Relaxed structures: ZnGeO3

In ZnGeO3, one Zn atom in 8 was replaced by Mg, Pd or Pb. All runs used one cell of 40 atoms, in which the atoms and the lattice relaxed.

Mg substituting for Zn in ZnGeO3 (Pnma), 1 in 8, relaxed in HSE06:
40
Lattice="-5.0852 0 -4.9942 5.0674 0 -4.9764 0 -7.2954 0" pbc="T T T"
O 0.276 -1.824 -9.402
O -0.998 -6.849 -8.407
O -0.998 -4.094 -8.407
Mg 0.271 -5.472 -7.559
Ge -2.549 -7.29 -7.482
Ge -2.549 -3.654 -7.482
Zn -0.209 -1.824 -7.45
O -2.849 -5.472 -6.92
O 2.273 -5.472 -6.895
O 0.942 -3.241 -6.574
O 0.942 -0.407 -6.574
O -1.588 -3.218 -5.903
O 3.495 -3.199 -5.903
O -1.588 -0.429 -5.903
O 3.495 -0.448 -5.903
O -0.297 -5.472 -5.577
Ge -0.01 -7.281 -4.995
Zn -2.347 -5.472 -4.972
Ge -0.01 -3.662 -4.995
Ge 5.058 -3.645 -4.972
Zn -2.745 -1.824 -5.018
Zn 2.333 -1.824 -4.98
Ge 5.058 -0.003 -4.972
Zn 2.733 -5.472 -4.942
O 0.288 -1.824 -4.441
O 1.553 -6.86 -4.058
O 1.553 -4.083 -4.058
O -3.546 -6.823 -4.033
O -3.546 -4.12 -4.033
O -0.977 -6.859 -3.422
O -0.977 -4.084 -3.422
O -2.258 -1.824 -3.064
O 2.823 -1.824 -3.037
Zn 0.19 -5.472 -2.515
Ge -2.53 -3.647 -2.49
Zn -0.188 -1.824 -2.483
Ge -2.53 -0.001 -2.49
O 0.968 -3.21 -1.559
O 0.968 -0.438 -1.559
O -0.286 -5.472 -0.561

Mg substituting for Zn in ZnGeO3 (Pnma), 1 in 8, relaxed in PBEsol:
40
Lattice="-5.0924 0 -5.0167 5.0698 0 -4.9938 0 -7.3303 0" pbc="T T T"
O 0.3 -1.833 -9.426
O -1.001 -6.87 -8.436
O -1.001 -4.126 -8.436
Mg 0.274 -5.498 -7.591
Zn -0.213 -1.833 -7.481
O -2.882 -5.498 -6.938
O 2.261 -5.498 -6.904
O 0.924 -3.254 -6.618
O 0.924 -0.411 -6.618
O -1.604 -3.223 -5.915
O 3.486 -3.198 -5.914
O 3.486 -0.467 -5.914
O -1.604 -0.443 -5.915
O -0.33 -5.498 -5.61
Ge -0.013 -7.314 -5.015
Zn -2.352 -5.498 -4.999
Zn 2.739 -5.498 -4.959
Ge -0.013 -3.681 -5.015
Ge 5.06 -3.661 -4.99
Zn -2.751 -1.833 -5.034
Zn 2.334 -1.833 -4.99
Ge 5.06 -0.005 -4.99
O 0.316 -1.833 -4.451
O 1.561 -6.881 -4.086
O -3.545 -6.839 -4.057
O -3.545 -4.156 -4.057
O 1.561 -4.115 -4.086
O -0.967 -6.881 -3.424
O -0.967 -4.115 -3.424
O -2.234 -1.833 -3.09
O 2.852 -1.833 -3.057
Ge 2.536 -7.325 -2.498
Zn 0.19 -5.498 -2.521
Ge -2.53 -3.665 -2.499
Ge 2.536 -3.67 -2.498
Zn -0.192 -1.833 -2.499
Ge -2.53 -0.001 -2.499
O 0.958 -3.21 -1.576
O 0.958 -0.455 -1.576
O -0.307 -5.498 -0.574

Mg substituting for Zn in ZnGeO3 (Pnma), 1 in 8, relaxed in r2SCAN:
40
Lattice="-5.0884 0 -4.997 5.0695 0 -4.9781 0 -7.3036 0" pbc="T T T"
O 0.282 -1.826 -9.398
O -0.999 -6.852 -8.409
O -0.999 -4.104 -8.409
Mg 0.277 -5.478 -7.565
Ge -2.552 -7.298 -7.487
Ge -2.552 -3.657 -7.487
Zn -0.213 -1.826 -7.451
O -2.859 -5.478 -6.917
O 2.273 -5.478 -6.89
O 0.939 -3.242 -6.581
O 0.939 -0.41 -6.581
O -1.592 -3.216 -5.902
O 3.495 -3.196 -5.902
O 3.495 -0.456 -5.902
O -1.592 -0.436 -5.902
O -0.306 -5.478 -5.586
Ge -0.011 -7.289 -4.998
Zn -2.346 -5.478 -4.975
Ge -0.011 -3.667 -4.998
Ge 5.06 -3.648 -4.974
Zn -2.751 -1.826 -5.022
Zn 2.33 -1.826 -4.983
Ge 5.06 -0.004 -4.974
Zn 2.738 -5.478 -4.941
O 0.295 -1.826 -4.437
O 1.555 -6.862 -4.064
O 1.555 -4.093 -4.064
O -3.547 -6.824 -4.037
O -3.547 -4.131 -4.037
O -0.975 -6.861 -3.42
O -0.975 -4.094 -3.42
O -2.253 -1.826 -3.073
O 2.83 -1.826 -3.045
Zn 0.192 -5.478 -2.517
Ge -2.53 -3.651 -2.491
Zn -0.192 -1.826 -2.483
Ge -2.53 -0.001 -2.491
O 0.966 -3.207 -1.563
O 0.966 -0.445 -1.563
O -0.291 -5.478 -0.568

Pd substituting for Zn in ZnGeO3 (Pnma), 1 in 8, spin-polarized, relaxed in HSE06:
40
Lattice="-5.1083 0.012 -5.0187 5.1075 -0.0016 -5.0179 0.0098 -7.3035 0.0076" pbc="T T T"
O 0.278 -1.84 -9.453
O -1.18 -4.104 -8.591
O -0.897 -6.916 -8.435
Ge -2.513 -7.272 -7.519
Pd 0.217 -5.23 -7.517
Ge 2.554 -3.62 -7.518
Zn -0.202 -1.722 -7.496
O -2.849 -5.467 -6.968
O 2.376 -5.504 -6.903
O 0.886 -3.293 -6.636
O 1.09 -0.513 -6.519
O -1.475 -0.48 -6.01
O 3.639 -0.481 -5.985
O -1.651 -3.234 -5.926
O 3.452 -3.219 -5.929
O -0.36 -5.5 -5.479
Ge -5.06 -7.266 -4.999
Ge 0.034 -7.295 -5.002
Zn -2.396 -5.426 -5.009
Ge -0.065 -3.624 -4.976
Ge 5.07 -3.623 -5.043
Zn -2.749 -1.728 -5.035
Zn 2.373 -1.734 -5.03
Zn 2.755 -5.403 -4.941
O 0.274 -1.838 -4.446
O -3.406 -6.94 -4.122
O 1.655 -6.903 -4.103
O -3.611 -4.118 -4.055
O 1.448 -4.123 -4.038
O -0.876 -6.948 -3.375
O -1.059 -4.111 -3.446
O -2.281 -1.837 -3.074
O 2.817 -1.831 -3.073
Ge -2.513 -7.283 -2.483
Zn 0.18 -5.439 -2.531
Ge 2.483 -3.619 -2.507
Zn -0.199 -1.713 -2.476
O 0.899 -3.215 -1.6
O 1.076 -0.466 -1.519
O -0.241 -5.476 -0.562

Pd substituting for Zn in ZnGeO3 (Pnma), 1 in 8, spin-polarized, relaxed in PBEsol:
40
Lattice="-5.1177 0.0112 -5.0402 5.1177 -0.001 -5.0401 0.0088 -7.3283 0.0075" pbc="T T T"
O 0.303 -1.846 -9.482
O -1.208 -4.161 -8.639
O -0.853 -6.944 -8.444
Ge -2.505 -7.288 -7.549
Pd 0.217 -5.238 -7.549
Ge 2.544 -3.62 -7.549
Zn -0.199 -1.702 -7.537
O -2.878 -5.488 -6.982
O 2.356 -5.519 -6.913
O 0.846 -3.29 -6.685
O 1.118 -0.545 -6.541
O -1.451 -0.514 -6.042
O 3.671 -0.508 -6.019
O -1.703 -3.249 -5.922
O 3.414 -3.23 -5.93
O -0.384 -5.52 -5.518
Ge 5.067 -3.628 -5.067
Zn -2.755 -1.714 -5.056
Zn 2.379 -1.716 -5.051
Ge -5.058 -7.278 -5.023
Ge 0.046 -7.313 -5.025
Zn -2.4 -5.421 -5.03
Zn 2.754 -5.405 -4.964
Ge -0.08 -3.627 -4.997
O 0.298 -1.845 -4.448
O -3.372 -6.96 -4.162
O 1.702 -6.933 -4.145
O -3.64 -4.154 -4.071
O 1.422 -4.172 -4.046
O -1.091 -4.157 -3.468
O -0.838 -6.966 -3.367
O -2.259 -1.84 -3.102
O 2.85 -1.843 -3.102
Ge -2.509 -7.296 -2.494
Zn 0.183 -5.431 -2.545
Ge 2.478 -3.625 -2.516
Zn -0.198 -1.698 -2.487
O 0.855 -3.229 -1.635
O 1.106 -0.499 -1.517
O -0.264 -5.495 -0.584

Pd substituting for Zn in ZnGeO3 (Pnma), 1 in 8, spin-polarized, relaxed in r2SCAN:
40
Lattice="-5.1123 0.0117 -5.0237 5.1109 -0.0019 -5.0222 0.0099 -7.3121 0.0071" pbc="T T T"
O 0.284 -1.843 -9.455
O -1.186 -4.117 -8.605
O -0.897 -6.927 -8.442
Ge -2.517 -7.282 -7.527
Pd 0.218 -5.242 -7.524
Ge 2.555 -3.623 -7.524
Zn -0.205 -1.724 -7.502
O -2.856 -5.474 -6.97
O 2.38 -5.509 -6.899
O 0.883 -3.288 -6.646
O 1.088 -0.518 -6.528
O -1.478 -0.488 -6.013
O 3.639 -0.489 -5.987
O -1.656 -3.233 -5.928
O 3.451 -3.216 -5.932
O -0.372 -5.506 -5.481
Ge -5.064 -7.275 -5.006
Ge 0.033 -7.303 -5.006
Zn -2.398 -5.433 -5.015
Ge -0.066 -3.626 -4.979
Ge 5.074 -3.627 -5.048
Zn -2.754 -1.732 -5.041
Zn 2.371 -1.738 -5.037
Zn 2.76 -5.411 -4.943
O 0.281 -1.839 -4.443
O -3.404 -6.943 -4.131
O 1.659 -6.907 -4.111
O -3.607 -4.126 -4.066
O 1.449 -4.135 -4.045
O -0.872 -6.952 -3.372
O -1.056 -4.118 -3.443
O -2.276 -1.837 -3.084
O 2.824 -1.834 -3.084
Ge -2.515 -7.29 -2.485
Zn 0.183 -5.445 -2.536
Ge 2.484 -3.622 -2.51
Zn -0.204 -1.717 -2.477
O 0.896 -3.214 -1.606
O 1.075 -0.475 -1.523
O -0.244 -5.482 -0.57

Pb substituting for Zn in ZnGeO3 (Pnma), 1 in 8, relaxed in HSE06:
40
Lattice="-5.1659 0 -5.0791 5.1239 0 -5.0368 0 -7.359 0" pbc="T T T"
O 0.243 -1.84 -9.519
O -1.185 -7.024 -8.728
O -1.185 -4.014 -8.728
Pb 0.132 -5.519 -7.581
Zn -0.23 -1.84 -7.515
O -2.836 -5.519 -7.083
O 2.543 -5.519 -6.956
O 0.99 -3.249 -6.611
O 0.99 -0.431 -6.611
O -1.555 -3.221 -6.075
O -1.555 -0.458 -6.075
O 3.574 -3.178 -6.03
O 3.574 -0.501 -6.03
O -0.466 -5.519 -5.315
Zn -2.508 -5.519 -5.107
Zn -2.764 -1.84 -5.1
Zn 2.377 -1.84 -5.074
Zn 2.772 -5.519 -4.969
Ge -0.048 -3.657 -4.999
Ge -0.048 -0.023 -4.999
O 0.264 -1.84 -4.488
O -3.528 -6.974 -4.146
O 1.518 -6.915 -4.106
O -3.528 -4.064 -4.146
O 1.518 -4.123 -4.106
O -0.949 -7.051 -3.391
O -0.949 -3.988 -3.391
O -2.347 -1.84 -3.128
O 2.775 -1.84 -3.098
Zn 0.093 -5.519 -2.564
Ge 2.508 -3.647 -2.56
Ge 2.508 -0.033 -2.56
Ge -2.544 -3.651 -2.523
Zn -0.241 -1.84 -2.5
Ge -2.544 -0.028 -2.523
O 1.014 -3.205 -1.558
O 1.014 -0.475 -1.558
O -0.165 -5.519 -0.561
Ge 0.007 -3.635 -0.038
Ge 0.007 -0.044 -0.038

Pb substituting for Zn in ZnGeO3 (Pnma), 1 in 8, relaxed in PBEsol:
40
Lattice="-5.1718 0 -5.0933 5.1333 0 -5.0545 0 -7.3916 0" pbc="T T T"
O 0.264 -1.848 -9.526
O -1.188 -7.024 -8.752
O -1.188 -4.063 -8.752
Pb 0.156 -5.544 -7.598
Zn -0.24 -1.848 -7.533
O -2.881 -5.544 -7.093
O 2.551 -5.544 -6.959
O 0.98 -3.253 -6.651
O 0.98 -0.443 -6.651
O -1.565 -3.217 -6.086
O -1.565 -0.479 -6.086
O 3.569 -3.178 -6.036
O 3.569 -0.517 -6.036
O -0.508 -5.544 -5.347
Zn -2.523 -5.544 -5.128
Zn -2.777 -1.848 -5.118
Zn 2.371 -1.848 -5.09
Zn 2.793 -5.544 -4.979
Ge -0.051 -3.674 -5.016
Ge -0.051 -0.022 -5.016
O 0.298 -1.848 -4.492
O -3.52 -6.994 -4.168
O -3.52 -4.093 -4.168
O 1.526 -6.931 -4.135
O 1.526 -4.156 -4.135
O -0.928 -7.074 -3.382
O -0.928 -4.014 -3.382
O -2.319 -1.848 -3.155
O 2.815 -1.848 -3.125
Zn 0.112 -5.544 -2.57
Ge 2.509 -3.662 -2.571
Ge 2.509 -0.033 -2.571
Ge -2.542 -3.667 -2.529
Zn -0.244 -1.848 -2.513
Ge -2.542 -0.028 -2.529
O 1.011 -3.193 -1.568
O 1.011 -0.503 -1.568
O -0.177 -5.544 -0.577
Ge 0.006 -3.651 -0.036
Ge 0.006 -0.045 -0.036

Pb substituting for Zn in ZnGeO3 (Pnma), 1 in 8, relaxed in r2SCAN:
40
Lattice="-5.1688 0 -5.0827 5.1275 0 -5.041 0 -7.3688 0" pbc="T T T"
O 0.248 -1.842 -9.518
O -1.186 -7.027 -8.733
O -1.186 -4.026 -8.733
Pb 0.136 -5.527 -7.582
Zn -0.234 -1.842 -7.519
O -2.848 -5.527 -7.082
O 2.545 -5.527 -6.954
O 0.989 -3.245 -6.62
O 0.989 -0.44 -6.62
O -1.559 -3.218 -6.077
O -1.559 -0.466 -6.077
O 3.574 -3.177 -6.031
O 3.574 -0.507 -6.031
O -0.479 -5.527 -5.322
Zn -2.511 -5.527 -5.11
Zn -2.769 -1.842 -5.105
Zn 2.371 -1.842 -5.083
Zn 2.778 -5.527 -4.972
Ge -0.049 -3.661 -5.001
Ge -0.049 -0.023 -5.001
O 0.271 -1.842 -4.484
O -3.524 -6.98 -4.154
O -3.524 -4.073 -4.154
O 1.52 -6.918 -4.114
O 1.52 -4.135 -4.114
O -0.943 -7.055 -3.387
O -0.943 -3.998 -3.387
O -2.339 -1.842 -3.138
O 2.783 -1.842 -3.11
Zn 0.102 -5.527 -2.566
Ge 2.509 -3.65 -2.564
Ge 2.509 -0.034 -2.564
Ge -2.543 -3.655 -2.525
Zn -0.241 -1.842 -2.501
Ge -2.543 -0.029 -2.525
O 1.013 -3.201 -1.562
O 1.013 -0.483 -1.562
O -0.169 -5.527 -0.568
Ge 0.006 -3.639 -0.038
Ge 0.006 -0.045 -0.038
